Relaxed crystal structures

CrNiSi (Pnma), no spin, relaxed in r2SCAN:
{"group": "Pnma", "cell": {"a": 5.641, "b": 3.558, "c": 6.792}, "sites": [["Cr", "4c", 0.0295, 0.25, 0.678], ["Ni", "4c", 0.1467, 0.25, 0.0595], ["Si", "4c", 0.7546, 0.25, 0.1238]]}

V4Co2Ni3Si3 (Amm2), relaxed in r2SCAN:
{"group": "Amm2", "cell": {"a": 7.442, "b": 4.684, "c": 8.013}, "sites": [["V", "4c", 0.3174, 0, 0.333], ["V", "4c", 0.1835, 0, 0.6659], ["Si", "4c", 0.2538, 0, -0.0084], ["Si", "2a", 0, 0, 0.1836], ["Ni", "2b", 0.5, 0, 0.8261], ["Co", "4d", 0, 0.2526, 0.9236], ["Ni", "4e", 0.5, 0.2548, 0.0827]]}

V4Co2Ni3Si3 (Amm2), relaxed in r2SCAN:
{"group": "Amm2", "cell": {"a": 7.456, "b": 4.644, "c": 8.105}, "sites": [["V", "4c", 0.3193, 0, 0.333], ["V", "4c", 0.1887, 0, 0.6708], ["Si", "4c", 0.2556, 0, -0.0028], ["Si", "2a", 0, 0, 0.1899], ["Ni", "2b", 0.5, 0, 0.8311], ["Ni", "4d", 0, 0.2519, 0.9292], ["Co", "4e", 0.5, 0.2578, 0.0878]]}

V4Co2Ni3Si3 (C2), relaxed in r2SCAN:
{"group": "C2", "cell": {"a": 7.865, "b": 4.674, "c": 7.562, "beta": 88.73}, "sites": [["Si", "2a", 0, 0, 0], ["Ni", "2b", 0, -0.0047, 0.5], ["Si", "4c", 0.1757, -0.0062, 0.26], ["Co", "4c", 0.9177, 0.2473, 0.2451], ["Ni", "4c", 0.9165, 0.7433, 0.2438], ["V", "4c", 0.3383, -0.005, 0.5676], ["V", "4c", 0.3341, -0.0076, 0.9389]]}

CrNiSi (Imma), relaxed in r2SCAN:
{"group": "Imma", "cell": {"a": 4.805, "b": 4.687, "c": 6.368}, "sites": [["Ni", "4a", 0, 0, 0], ["Si", "4c", 0.25, 0.25, 0.25], ["Cr", "4e", 0, 0.25, 0.6226]]}
